Relaxed surfaces of PrVO3 (Pnma)

Miller indices refer to the conventional cell with roughly a = 5.5 Å, b = 7.9 Å, c = 5.5 Å. A slab's termination, or an adsorbate's site, needn't be the most stable one. Unless it was free, the lattice is the bulk crystal's, which may come from another functional.

A (121) slab with OH added as an adsorbate (HO37Pr12V12, net moment 1 μB), relaxed in r2SCAN+U with the first 19 atoms held:
62
Lattice="7.9073 0 0 -0.1858 11.0264 0 0 0 23.5087" pbc="T T F"
O 3.978 1.599 6.78
O -0.03 3.542 6.806
O 4.051 7.127 6.797
O -0.085 9.045 6.818
O 2.053 5.216 7.545
Pr 2.091 2.674 7.722
V 0.116 5.156 7.736
V 3.985 5.509 7.726
V -0.014 10.633 7.728
V 3.915 11.016 7.748
O 6.134 0.164 7.834
Pr 5.962 2.58 7.787
O 1.994 10.536 7.819
Pr 6.03 7.956 7.901
Pr 2.128 8.1 7.865
O 6.008 5.423 7.983
O 3.961 3.715 8.779
O 0.239 6.944 8.846
O 4.244 9.251 8.801
O 0.497 1.384 8.911
O 0.245 4.189 9.449
O 3.689 6.489 9.391
O 3.883 0.895 9.501
O 7.656 9.699 9.456
O 6.022 2.441 10.177
Pr 5.826 10.941 10.39
V 0.123 2.543 10.512
Pr 6.183 5.24 10.544
O 5.935 7.664 10.501
V 0.028 8.055 10.506
V 3.99 8.07 10.474
O 2.037 8.471 10.479
Pr 1.786 10.903 10.465
V 4.082 2.56 10.552
Pr 2.151 5.209 10.598
O 2.13 2.662 10.863
O 4.263 4.245 11.511
O -0.002 0.897 11.572
O 0.305 6.402 11.591
O 4.302 9.647 11.604
O 7.669 3.713 12.098
O 3.748 6.902 12.169
O 7.725 9.125 12.177
O 4.2 1.449 12.329
O 1.977 10.636 12.954
O 2.036 5.008 13.117
O 5.984 5.653 13.11
Pr 5.764 8.069 13.098
Pr 2.003 8.177 13.068
Pr 2.134 2.609 13.302
V 4.082 5.132 13.251
V 0.076 5.486 13.327
V 3.993 10.679 13.251
V -0.041 10.906 13.259
Pr 6.188 2.466 13.482
O 5.925 10.901 13.494
O 0.372 1.39 14.25
O 0.18 6.946 14.199
O 3.899 9.004 14.191
O 4.174 3.59 14.268
O 7.765 4.068 14.678
H -0.056 4.364 15.588

A (121) slab with OH added as an adsorbate (HO37Pr12V12, net moment 1 μB), relaxed in r2SCAN+U with the first 19 atoms held:
62
Lattice="7.9073 0 0 -0.1858 11.0264 0 0 0 23.5087" pbc="T T F"
O 3.978 1.599 6.78
O -0.03 3.542 6.806
O 4.051 7.127 6.797
O -0.085 9.045 6.818
O 2.053 5.216 7.545
Pr 2.091 2.674 7.722
V 0.116 5.156 7.736
V 3.985 5.509 7.726
V -0.014 10.633 7.728
V 3.915 11.016 7.748
O 6.134 0.164 7.834
Pr 5.962 2.58 7.787
O 1.994 10.536 7.819
Pr 6.03 7.956 7.901
Pr 2.128 8.1 7.865
O 6.008 5.423 7.983
O 3.961 3.715 8.779
O 0.239 6.944 8.846
O 4.244 9.251 8.801
O 0.496 1.385 8.912
O 3.69 6.488 9.391
O 3.885 0.894 9.501
O 0.24 4.19 9.45
O 7.656 9.701 9.457
O 6.024 2.44 10.179
Pr 5.827 10.942 10.393
V 0.123 2.544 10.512
Pr 6.178 5.242 10.539
O 5.938 7.661 10.5
V 0.03 8.055 10.505
V 3.99 8.072 10.473
O 2.037 8.47 10.476
Pr 1.787 10.899 10.463
V 4.083 2.559 10.551
Pr 2.151 5.207 10.597
O 2.131 2.662 10.858
O 4.263 4.243 11.509
O 0.004 0.897 11.571
O 0.306 6.404 11.588
O 4.307 9.643 11.605
O 7.679 3.719 12.103
O 3.748 6.902 12.166
O 7.728 9.122 12.179
O 4.197 1.447 12.327
O 1.976 10.636 12.954
O 2.039 5.002 13.115
O 5.987 5.652 13.106
Pr 5.767 8.064 13.093
Pr 2.001 8.17 13.068
V 4.08 5.126 13.25
Pr 2.138 2.606 13.301
V 0.072 5.474 13.32
V 3.991 10.674 13.25
V -0.04 10.905 13.258
Pr 6.191 2.466 13.471
O 5.926 10.901 13.487
O 0.369 1.392 14.246
O 0.196 6.93 14.197
O 3.9 9.003 14.189
O 4.183 3.584 14.265
O 7.741 4.071 14.688
H 7.696 4.42 15.581

A (121) slab with OH added as an adsorbate (HO37Pr12V12, net moment 1 μB), relaxed in r2SCAN+U with the first 19 atoms held:
62
Lattice="7.9073 0 0 -0.1858 11.0264 0 0 0 23.5087" pbc="T T F"
O 3.978 1.599 6.78
O -0.03 3.542 6.806
O 4.051 7.127 6.797
O -0.085 9.045 6.818
O 2.053 5.216 7.545
Pr 2.091 2.674 7.722
V 0.116 5.156 7.736
V 3.985 5.509 7.726
V -0.014 10.633 7.728
V 3.915 11.016 7.748
O 6.134 0.164 7.834
Pr 5.962 2.58 7.787
O 1.994 10.536 7.819
Pr 6.03 7.956 7.901
Pr 2.128 8.1 7.865
O 6.008 5.423 7.983
O 3.961 3.715 8.779
O 0.239 6.944 8.846
O 4.244 9.251 8.801
O 0.493 1.384 8.899
O 0.22 4.193 9.443
O 3.72 6.475 9.421
O 7.664 9.704 9.44
O 3.883 0.893 9.516
O 6.013 2.429 10.187
Pr 5.844 10.924 10.399
V 0.119 2.536 10.492
V 4.073 2.55 10.544
Pr 6.194 5.272 10.524
O 5.929 7.688 10.507
V 0.026 8.063 10.505
V 3.99 8.087 10.506
O 2.038 8.439 10.467
Pr 1.797 10.863 10.477
Pr 2.101 5.232 10.568
O 2.129 2.685 10.83
O 4.264 4.239 11.526
O 0.277 6.415 11.548
O 0.025 0.907 11.562
O 4.256 9.692 11.579
O 7.678 3.689 12.09
O 7.72 9.181 12.121
O 3.741 6.9 12.26
O 4.152 1.53 12.41
O 2.095 5.02 13.042
O 1.957 10.644 12.969
V 4.087 5.147 13.123
O 5.902 5.689 13.059
Pr 1.925 8.164 13.141
Pr 5.841 8.085 13.168
V -0.047 10.912 13.239
Pr 2.06 2.66 13.267
V 0.039 5.491 13.309
V 3.963 10.678 13.257
O 5.918 10.927 13.442
Pr 6.22 2.478 13.47
O 0.341 1.416 14.231
O 4.176 3.812 14.231
O 0.072 7.159 14.167
O 3.902 9.035 14.198
O 7.723 4.076 14.703
H 7.777 4.379 15.612

A (121) slab with O added as an adsorbate (O37Pr12V12, net moment 2 μB), relaxed in r2SCAN+U with the first 19 atoms held:
61
Lattice="7.9073 0 0 -0.1858 11.0264 0 0 0 23.5087" pbc="T T F"
O 3.978 1.599 6.78
O -0.03 3.542 6.806
O 4.051 7.127 6.797
O -0.085 9.045 6.818
O 2.053 5.216 7.545
Pr 2.091 2.674 7.722
V 0.116 5.156 7.736
V 3.985 5.509 7.726
V -0.014 10.633 7.728
V 3.915 11.016 7.748
O 6.134 0.164 7.834
Pr 5.962 2.58 7.787
O 1.994 10.536 7.819
Pr 6.03 7.956 7.901
Pr 2.128 8.1 7.865
O 6.008 5.423 7.983
O 3.961 3.715 8.779
O 0.239 6.944 8.846
O 4.244 9.251 8.801
O 0.503 1.378 8.913
O 0.254 4.183 9.438
O 3.674 6.495 9.393
O 3.881 0.898 9.503
O 7.658 9.699 9.456
O 6.026 2.441 10.167
Pr 5.83 10.942 10.389
V 0.125 2.542 10.508
V 4.09 2.565 10.541
Pr 6.213 5.241 10.544
O 5.934 7.662 10.514
V 0.031 8.046 10.519
V 3.989 8.071 10.485
O 2.038 8.469 10.494
Pr 1.781 10.892 10.458
Pr 2.121 5.226 10.601
O 2.134 2.664 10.863
O 4.251 4.257 11.508
O 0.003 0.899 11.57
O 0.294 6.418 11.585
O 4.321 9.645 11.613
O 7.639 3.725 12.061
O 3.734 6.895 12.2
O 7.738 9.15 12.187
O 4.243 1.457 12.324
O 1.991 10.677 12.967
O 1.959 4.995 13.137
O 6.017 5.65 13.079
Pr 5.8 8.063 13.103
Pr 1.975 8.169 13.087
V 4.108 5.143 13.216
Pr 2.205 2.569 13.278
V 4.013 10.661 13.268
V -0.029 10.935 13.267
Pr 6.211 2.484 13.484
V 0.074 5.372 13.453
O 5.945 10.903 13.516
O 0.378 1.459 14.232
O 4.183 3.62 14.249
O 0.195 6.933 14.188
O 3.909 9.001 14.187
O 7.667 4.27 14.632

A (121) slab with O added as an adsorbate (O37Pr12V12), relaxed in r2SCAN+U with the first 19 atoms held:
61
Lattice="7.9073 0 0 -0.1858 11.0264 0 0 0 23.5087" pbc="T T F"
O 3.978 1.599 6.78
O -0.03 3.542 6.806
O 4.051 7.127 6.797
O -0.085 9.045 6.818
O 2.053 5.216 7.545
Pr 2.091 2.674 7.722
V 0.116 5.156 7.736
V 3.985 5.509 7.726
V -0.014 10.633 7.728
V 3.915 11.016 7.748
O 6.134 0.164 7.834
Pr 5.962 2.58 7.787
O 1.994 10.536 7.819
Pr 6.03 7.956 7.901
Pr 2.128 8.1 7.865
O 6.008 5.423 7.983
O 3.961 3.715 8.779
O 0.239 6.944 8.846
O 4.244 9.251 8.801
O 0.499 1.378 8.895
O 0.212 4.205 9.442
O 3.716 6.467 9.417
O 3.884 0.907 9.499
O 7.666 9.697 9.463
O 6.013 2.395 10.189
Pr 1.843 10.837 10.438
Pr 5.838 10.934 10.37
V 0.119 2.569 10.474
V 4.058 2.58 10.548
O 5.926 7.702 10.532
V 0.025 8.021 10.509
V 3.986 8.063 10.493
O 2.021 8.405 10.452
Pr 2.108 5.245 10.62
Pr 6.163 5.265 10.57
O 2.116 2.724 10.837
O 0.095 0.872 11.52
O 4.257 4.24 11.534
O 4.161 9.718 11.511
O 0.25 6.412 11.592
O 7.617 3.671 12.037
O 3.761 6.94 12.22
O 7.709 9.168 12.222
O 4.085 1.476 12.395
O 1.881 10.59 12.927
O 2.039 5.058 13.123
V 3.936 10.635 13.108
V -0.069 10.957 13.097
O 5.945 5.614 13.159
Pr 5.845 8.009 13.203
Pr 1.925 8.114 13.157
O 5.948 10.944 13.217
Pr 2.113 2.667 13.308
V 4.036 5.165 13.26
Pr 6.09 2.539 13.461
V 0.004 5.342 13.466
O 0.33 1.245 14.2
O 0.086 7.051 14.178
O 3.93 9.072 14.173
O 4.123 3.585 14.267
O 7.788 4.074 14.565

A (121) slab with O added as an adsorbate (O37Pr12V12, net moment 2 μB), relaxed in r2SCAN+U with the first 19 atoms held:
61
Lattice="7.9073 0 0 -0.1858 11.0264 0 0 0 23.5087" pbc="T T F"
O 3.978 1.599 6.78
O -0.03 3.542 6.806
O 4.051 7.127 6.797
O -0.085 9.045 6.818
O 2.053 5.216 7.545
Pr 2.091 2.674 7.722
V 0.116 5.156 7.736
V 3.985 5.509 7.726
V -0.014 10.633 7.728
V 3.915 11.016 7.748
O 6.134 0.164 7.834
Pr 5.962 2.58 7.787
O 1.994 10.536 7.819
Pr 6.03 7.956 7.901
Pr 2.128 8.1 7.865
O 6.008 5.423 7.983
O 3.961 3.715 8.779
O 0.239 6.944 8.846
O 4.244 9.251 8.801
O 0.489 1.389 8.888
O 0.225 4.199 9.44
O 3.708 6.478 9.423
O 7.663 9.693 9.435
O 3.883 0.905 9.513
O 6.007 2.414 10.203
Pr 1.798 10.867 10.448
Pr 5.876 10.942 10.379
V 0.122 2.551 10.499
O 5.921 7.701 10.54
V 0.027 8.036 10.492
V 3.986 8.071 10.495
O 2.032 8.427 10.464
V 4.056 2.581 10.556
Pr 2.106 5.232 10.615
Pr 6.177 5.252 10.564
O 2.123 2.71 10.863
O 0.072 0.888 11.513
O 4.253 4.258 11.526
O 4.192 9.735 11.547
O 0.27 6.431 11.591
O 7.634 3.715 12.048
O 7.72 9.164 12.118
O 3.78 7.002 12.261
O 4.061 1.428 12.468
O 1.946 10.59 12.947
O 2.046 5.103 13.126
O 5.963 5.656 13.136
Pr 5.914 8.032 13.146
Pr 1.877 8.123 13.095
V 3.961 10.66 13.119
V -0.046 10.943 13.205
Pr 2.059 2.714 13.35
V 4.051 5.178 13.261
O 5.894 10.962 13.251
Pr 6.155 2.546 13.493
V 0.004 5.377 13.454
O 0.3 1.414 14.223
O 0.071 7.115 14.158
O 3.942 9.273 14.184
O 4.143 3.622 14.267
O 7.788 4.157 14.591

A (121) slab with O added as an adsorbate (O37Pr12V12), relaxed in r2SCAN+U with the first 19 atoms held:
61
Lattice="7.9073 0 0 -0.1858 11.0264 0 0 0 23.5087" pbc="T T F"
O 3.978 1.599 6.78
O -0.03 3.542 6.806
O 4.051 7.127 6.797
O -0.085 9.045 6.818
O 2.053 5.216 7.545
Pr 2.091 2.674 7.722
V 0.116 5.156 7.736
V 3.985 5.509 7.726
V -0.014 10.633 7.728
V 3.915 11.016 7.748
O 6.134 0.164 7.834
Pr 5.962 2.58 7.787
O 1.994 10.536 7.819
Pr 6.03 7.956 7.901
Pr 2.128 8.1 7.865
O 6.008 5.423 7.983
O 3.961 3.715 8.779
O 0.239 6.944 8.846
O 4.244 9.251 8.801
O 0.491 1.385 8.882
O 0.208 4.189 9.426
O 3.721 6.475 9.425
O 7.672 9.7 9.445
O 3.876 0.902 9.516
O 6.005 2.416 10.197
Pr 5.85 10.924 10.406
V 0.118 2.53 10.474
V 4.062 2.559 10.545
Pr 6.199 5.271 10.524
O 5.925 7.704 10.525
V 0.024 8.052 10.515
V 3.993 8.092 10.508
O 2.034 8.409 10.484
Pr 1.815 10.846 10.484
Pr 2.068 5.247 10.553
O 2.122 2.716 10.821
O 0.063 0.9 11.541
O 4.252 4.259 11.528
O 0.25 6.406 11.56
O 4.203 9.723 11.553
O 7.652 3.7 12.027
O 7.728 9.181 12.133
O 3.78 6.912 12.281
O 4.114 1.561 12.433
O 2.063 5.072 13.042
O 1.947 10.639 12.999
V 4.07 5.173 13.118
O 5.944 5.668 13.075
Pr 1.931 8.157 13.138
Pr 5.866 8.076 13.171
V -0.045 10.935 13.232
Pr 2.038 2.692 13.263
V 3.957 10.69 13.252
V 0.006 5.404 13.413
O 5.915 10.956 13.371
Pr 6.213 2.522 13.461
O 0.089 7.109 14.136
O 0.312 1.457 14.212
O 4.161 3.86 14.236
O 3.93 9.043 14.18
O 7.761 4.191 14.557

A (121) slab with O2H added as an adsorbate (HO38Pr12V12, net moment 1 μB), relaxed in r2SCAN+U with the first 19 atoms held:
63
Lattice="7.9073 0 0 -0.1858 11.0264 0 0 0 23.5087" pbc="T T F"
O 3.978 1.599 6.78
O -0.03 3.542 6.806
O 4.051 7.127 6.797
O -0.085 9.045 6.818
O 2.053 5.216 7.545
Pr 2.091 2.674 7.722
V 0.116 5.156 7.736
V 3.985 5.509 7.726
V -0.014 10.633 7.728
V 3.915 11.016 7.748
O 6.134 0.164 7.834
Pr 5.962 2.58 7.787
O 1.994 10.536 7.819
Pr 6.03 7.956 7.901
Pr 2.128 8.1 7.865
O 6.008 5.423 7.983
O 3.961 3.715 8.779
O 0.239 6.944 8.846
O 4.244 9.251 8.801
O 0.5 1.383 8.91
O 0.243 4.19 9.446
O 3.687 6.486 9.394
O 3.882 0.895 9.5
O 7.652 9.697 9.454
O 6.023 2.441 10.175
Pr 5.821 10.939 10.39
V 0.123 2.546 10.514
V 4.083 2.56 10.548
Pr 6.185 5.237 10.542
O 5.936 7.66 10.511
V 0.03 8.053 10.505
V 3.99 8.068 10.476
O 2.037 8.472 10.477
Pr 1.782 10.903 10.457
Pr 2.147 5.2 10.603
O 2.132 2.661 10.86
O 4.267 4.242 11.517
O -0.004 0.89 11.555
O 0.304 6.405 11.59
O 4.298 9.643 11.607
O 7.661 3.726 12.087
O 3.754 6.897 12.177
O 7.731 9.13 12.177
O 4.222 1.447 12.325
O 1.975 10.672 12.967
O 2.022 4.993 13.121
O 6 5.631 13.139
Pr 5.776 8.064 13.1
Pr 2.002 8.188 13.058
V -0.046 10.917 13.249
Pr 2.168 2.578 13.321
V 4.081 5.128 13.253
V 0.083 5.484 13.341
V 4 10.67 13.257
Pr 6.177 2.475 13.457
O 5.927 10.886 13.485
O 0.317 1.435 14.21
O 0.217 6.968 14.188
O 3.903 9.006 14.191
O 4.181 3.595 14.277
O 7.663 4.229 14.775
O 0.96 3.752 15.453
H 1.339 4.587 15.768

A (121) slab with O2H added as an adsorbate (HO38Pr12V12, net moment 1 μB), relaxed in r2SCAN+U with the first 19 atoms held:
63
Lattice="7.9073 0 0 -0.1858 11.0264 0 0 0 23.5087" pbc="T T F"
O 3.978 1.599 6.78
O -0.03 3.542 6.806
O 4.051 7.127 6.797
O -0.085 9.045 6.818
O 2.053 5.216 7.545
Pr 2.091 2.674 7.722
V 0.116 5.156 7.736
V 3.985 5.509 7.726
V -0.014 10.633 7.728
V 3.915 11.016 7.748
O 6.134 0.164 7.834
Pr 5.962 2.58 7.787
O 1.994 10.536 7.819
Pr 6.03 7.956 7.901
Pr 2.128 8.1 7.865
O 6.008 5.423 7.983
O 3.961 3.715 8.779
O 0.239 6.944 8.846
O 4.244 9.251 8.801
O 0.493 1.378 8.898
O 0.216 4.193 9.434
O 3.709 6.478 9.42
O 7.665 9.703 9.444
O 3.884 0.892 9.508
O 6.013 2.425 10.192
Pr 5.837 10.921 10.4
V 0.122 2.538 10.483
V 4.07 2.553 10.523
Pr 6.207 5.273 10.532
O 5.927 7.688 10.519
V 0.026 8.061 10.511
V 3.988 8.084 10.512
O 2.034 8.438 10.474
Pr 1.801 10.862 10.48
Pr 2.09 5.234 10.57
O 2.13 2.692 10.799
O 4.268 4.237 11.523
O 0.03 0.918 11.574
O 0.272 6.418 11.562
O 4.236 9.697 11.573
O 7.676 3.702 12.056
O 7.725 9.194 12.129
O 3.749 6.89 12.271
O 4.153 1.506 12.361
O 2.095 5.001 13.035
O 1.947 10.672 13.001
V 4.077 5.138 13.125
O 5.91 5.66 13.085
Pr 1.923 8.16 13.145
Pr 2.095 2.631 13.246
Pr 5.859 8.061 13.179
V -0.061 10.917 13.244
V 3.962 10.659 13.266
Pr 6.183 2.481 13.384
V 0.042 5.462 13.358
O 5.913 10.92 13.424
O 4.18 3.772 14.191
O 0.08 7.177 14.152
O 3.91 9.032 14.197
O 0.281 1.457 14.251
O 7.607 4.174 14.749
H 0.605 2.712 15.523
O 0.892 3.652 15.456

A (121) slab with O2H added as an adsorbate (HO38Pr12V12, net moment 1 μB), relaxed in r2SCAN+U with the first 19 atoms held:
63
Lattice="7.9073 0 0 -0.1858 11.0264 0 0 0 23.5087" pbc="T T F"
O 3.978 1.599 6.78
O -0.03 3.542 6.806
O 4.051 7.127 6.797
O -0.085 9.045 6.818
O 2.053 5.216 7.545
Pr 2.091 2.674 7.722
V 0.116 5.156 7.736
V 3.985 5.509 7.726
V -0.014 10.633 7.728
V 3.915 11.016 7.748
O 6.134 0.164 7.834
Pr 5.962 2.58 7.787
O 1.994 10.536 7.819
Pr 6.03 7.956 7.901
Pr 2.128 8.1 7.865
O 6.008 5.423 7.983
O 3.961 3.715 8.779
O 0.239 6.944 8.846
O 4.244 9.251 8.801
O 0.497 1.379 8.909
O 0.237 4.191 9.44
O 3.682 6.489 9.394
O 3.883 0.892 9.495
O 7.656 9.699 9.459
O 6.023 2.434 10.183
Pr 5.822 10.936 10.396
V 0.124 2.548 10.503
V 4.08 2.561 10.529
Pr 6.188 5.241 10.549
O 5.935 7.663 10.515
V 0.029 8.053 10.511
V 3.989 8.068 10.481
O 2.034 8.47 10.485
Pr 1.787 10.899 10.463
Pr 2.136 5.21 10.602
O 2.132 2.67 10.828
O 4.263 4.237 11.513
O 0.009 0.905 11.576
O 0.299 6.411 11.596
O 4.288 9.646 11.605
O 7.67 3.727 12.065
O 3.752 6.898 12.184
O 7.726 9.143 12.185
O 4.201 1.425 12.287
O 1.964 10.673 12.986
O 2.018 4.989 13.116
O 5.99 5.614 13.136
Pr 5.781 8.046 13.109
Pr 1.994 8.178 13.071
Pr 2.176 2.58 13.273
V 4.067 5.124 13.254
V 3.991 10.662 13.258
V -0.057 10.919 13.26
Pr 6.146 2.482 13.387
V 0.079 5.475 13.369
O 5.92 10.893 13.472
O 4.176 3.554 14.228
O 0.182 6.983 14.176
O 3.904 9.005 14.188
O 0.302 1.448 14.263
O 7.617 4.198 14.746
O 0.866 3.643 15.447
H 0.578 2.697 15.458

A (121) slab with O2H added as an adsorbate (HO38Pr12V12, net moment 1 μB), relaxed in r2SCAN+U with the first 19 atoms held:
63
Lattice="7.9073 0 0 -0.1858 11.0264 0 0 0 23.5087" pbc="T T F"
O 3.978 1.599 6.78
O -0.03 3.542 6.806
O 4.051 7.127 6.797
O -0.085 9.045 6.818
O 2.053 5.216 7.545
Pr 2.091 2.674 7.722
V 0.116 5.156 7.736
V 3.985 5.509 7.726
V -0.014 10.633 7.728
V 3.915 11.016 7.748
O 6.134 0.164 7.834
Pr 5.962 2.58 7.787
O 1.994 10.536 7.819
Pr 6.03 7.956 7.901
Pr 2.128 8.1 7.865
O 6.008 5.423 7.983
O 3.961 3.715 8.779
O 0.239 6.944 8.846
O 4.244 9.251 8.801
O 0.485 1.388 8.887
O 0.191 4.198 9.435
O 3.726 6.472 9.424
O 7.674 9.705 9.445
O 3.876 0.894 9.504
O 6.004 2.403 10.217
Pr 5.844 10.91 10.408
V 0.117 2.538 10.475
V 4.05 2.55 10.522
Pr 6.187 5.281 10.526
O 5.923 7.705 10.518
V 0.018 8.062 10.511
V 3.99 8.088 10.511
O 2.028 8.409 10.48
Pr 1.819 10.848 10.492
Pr 2.079 5.246 10.553
O 2.118 2.726 10.782
O 4.281 4.229 11.526
O 4.183 9.72 11.547
O 0.064 0.916 11.561
O 0.237 6.414 11.559
O 7.673 3.7 12.065
O 7.705 9.189 12.126
O 3.792 6.896 12.272
O 4.081 1.507 12.36
O 2.096 5.053 12.994
O 1.925 10.629 13.016
V 4.078 5.132 13.126
O 5.92 5.611 13.144
Pr 1.926 8.147 13.137
Pr 1.998 2.671 13.245
Pr 5.865 8.039 13.188
V -0.071 10.925 13.239
Pr 6.098 2.477 13.322
V 3.933 10.66 13.253
O 5.887 10.957 13.348
V 0.07 5.459 13.354
O 0.072 7.172 14.144
O 0.265 1.449 14.247
O 4.099 3.76 14.187
O 3.922 9.03 14.188
O 0.353 4.176 14.743
O 7.14 3.505 15.461
H 7.591 2.64 15.588

A (121) slab with OH added as an adsorbate (HO37Pr12V12, net moment 1 μB), relaxed in r2SCAN+U with the first 19 atoms held:
62
Lattice="7.9073 0 0 -0.1858 11.0264 0 0 0 23.5087" pbc="T T F"
O 3.978 1.599 6.78
O -0.03 3.542 6.806
O 4.051 7.127 6.797
O -0.085 9.045 6.818
O 2.053 5.216 7.545
Pr 2.091 2.674 7.722
V 0.116 5.156 7.736
V 3.985 5.509 7.726
V -0.014 10.633 7.728
V 3.915 11.016 7.748
O 6.134 0.164 7.834
Pr 5.962 2.58 7.787
O 1.994 10.536 7.819
Pr 6.03 7.956 7.901
Pr 2.128 8.1 7.865
O 6.008 5.423 7.983
O 3.961 3.715 8.779
O 0.239 6.944 8.846
O 4.244 9.251 8.801
O 0.522 1.391 8.933
O 3.729 6.458 9.433
O 7.647 9.703 9.447
O 3.882 0.898 9.492
O 0.27 4.185 9.454
O 6.031 2.469 10.135
Pr 1.757 10.907 10.447
Pr 5.798 10.929 10.418
V 4.105 2.546 10.506
Pr 6.233 5.259 10.529
O 5.954 7.673 10.528
V 0.053 8.071 10.503
V 4.003 8.079 10.502
O 2.062 8.474 10.458
V 0.116 2.558 10.569
Pr 2.143 5.169 10.587
O 2.158 2.62 10.926
O 4.298 4.222 11.55
O 0.359 6.416 11.522
O 7.87 0.9 11.568
O 4.324 9.599 11.656
O 7.551 3.722 12.126
O 4.368 1.435 12.206
O -0.113 9.192 12.154
O 3.735 6.87 12.29
O 2.004 10.77 12.939
O 2.059 4.879 13.101
V 4.13 5.174 13.114
O 5.991 5.727 13.076
Pr 1.985 8.241 13.126
V 0.119 5.501 13.241
Pr 5.854 8.139 13.159
V 0.008 10.963 13.253
Pr 2.351 2.444 13.383
V 4.029 10.721 13.352
Pr 6.109 2.339 13.509
O 6.012 10.841 13.489
O 0.349 1.551 14.221
O 0.218 7.071 14.172
O 3.908 9.035 14.248
O 4.309 3.927 14.28
O 4.015 1.189 14.773
H 3.933 0.893 15.683

A (121) slab with OH added as an adsorbate (HO37Pr12V12, net moment 1 μB), relaxed in r2SCAN+U with the first 19 atoms held:
62
Lattice="7.9073 0 0 -0.1858 11.0264 0 0 0 23.5087" pbc="T T F"
O 3.978 1.599 6.78
O -0.03 3.542 6.806
O 4.051 7.127 6.797
O -0.085 9.045 6.818
O 2.053 5.216 7.545
Pr 2.091 2.674 7.722
V 0.116 5.156 7.736
V 3.985 5.509 7.726
V -0.014 10.633 7.728
V 3.915 11.016 7.748
O 6.134 0.164 7.834
Pr 5.962 2.58 7.787
O 1.994 10.536 7.819
Pr 6.03 7.956 7.901
Pr 2.128 8.1 7.865
O 6.008 5.423 7.983
O 3.961 3.715 8.779
O 0.239 6.944 8.846
O 4.244 9.251 8.801
O 0.517 1.391 8.935
O 3.717 6.472 9.422
O 7.635 9.697 9.438
O 3.88 0.896 9.485
O 0.274 4.194 9.47
O 6.03 2.454 10.15
O 2.053 8.487 10.434
Pr 1.758 10.917 10.44
Pr 5.803 10.934 10.397
V 4.096 2.549 10.522
V 0.053 8.057 10.469
V 3.99 8.07 10.498
V 0.121 2.563 10.573
Pr 2.181 5.166 10.64
Pr 6.194 5.231 10.562
O 5.949 7.671 10.556
O 2.15 2.61 10.941
O 4.28 4.22 11.528
O 7.867 0.892 11.566
O 0.377 6.447 11.565
O 4.292 9.63 11.662
O 7.559 3.723 12.138
O -0.117 9.186 12.123
O 4.324 1.328 12.207
O 3.714 6.929 12.227
O 2.002 10.71 12.939
O 5.998 5.699 13.13
Pr 5.928 8.069 13.096
Pr 1.908 8.182 13.054
O 2.029 4.9 13.197
V 4.091 5.174 13.244
V 0.101 5.479 13.264
V 4.019 10.629 13.319
V -0.002 10.961 13.256
Pr 2.377 2.439 13.404
Pr 6.07 2.337 13.464
O 5.978 10.789 13.452
O 0.338 1.505 14.237
O 0.16 7.111 14.164
O 3.899 9.159 14.227
O 4.303 3.661 14.259
O 3.984 0.991 14.738
H 3.923 0.621 15.621

A (121) slab with O added as an adsorbate (O37Pr12V12, net moment 2 μB), relaxed in r2SCAN+U with the first 19 atoms held:
61
Lattice="7.9073 0 0 -0.1858 11.0264 0 0 0 23.5087" pbc="T T F"
O 3.978 1.599 6.78
O -0.03 3.542 6.806
O 4.051 7.127 6.797
O -0.085 9.045 6.818
O 2.053 5.216 7.545
Pr 2.091 2.674 7.722
V 0.116 5.156 7.736
V 3.985 5.509 7.726
V -0.014 10.633 7.728
V 3.915 11.016 7.748
O 6.134 0.164 7.834
Pr 5.962 2.58 7.787
O 1.994 10.536 7.819
Pr 6.03 7.956 7.901
Pr 2.128 8.1 7.865
O 6.008 5.423 7.983
O 3.961 3.715 8.779
O 0.239 6.944 8.846
O 4.244 9.251 8.801
O 0.537 1.378 8.958
O 3.716 6.476 9.417
O 7.641 9.698 9.444
O 3.872 0.908 9.465
O 0.292 4.182 9.471
O 6.053 2.455 10.12
O 2.053 8.485 10.433
Pr 1.791 10.896 10.44
Pr 5.756 10.919 10.385
V 4.121 2.551 10.511
V 0.054 8.061 10.483
V 3.992 8.075 10.508
V 0.131 2.565 10.563
Pr 2.192 5.17 10.649
Pr 6.204 5.24 10.567
O 5.948 7.68 10.558
O 2.161 2.586 10.963
O 4.299 4.203 11.543
O 7.873 0.851 11.589
O 0.363 6.431 11.554
O 4.269 9.657 11.676
O 4.458 1.346 12.131
O 7.557 3.702 12.125
O -0.107 9.195 12.145
O 3.706 6.891 12.194
O 1.952 10.731 13
Pr 5.89 8.061 13.122
Pr 1.953 8.194 13.09
O 2.035 4.882 13.188
V 4.074 5.181 13.244
O 5.996 5.668 13.151
V -0.071 10.999 13.207
V 0.107 5.487 13.273
Pr 2.435 2.416 13.392
Pr 6.036 2.41 13.476
V 3.978 10.699 13.478
O 6.112 10.696 13.55
O 0.363 1.453 14.18
O 0.186 7.087 14.17
O 3.932 9.025 14.193
O 4.281 3.656 14.279
O 4.041 0.911 14.609
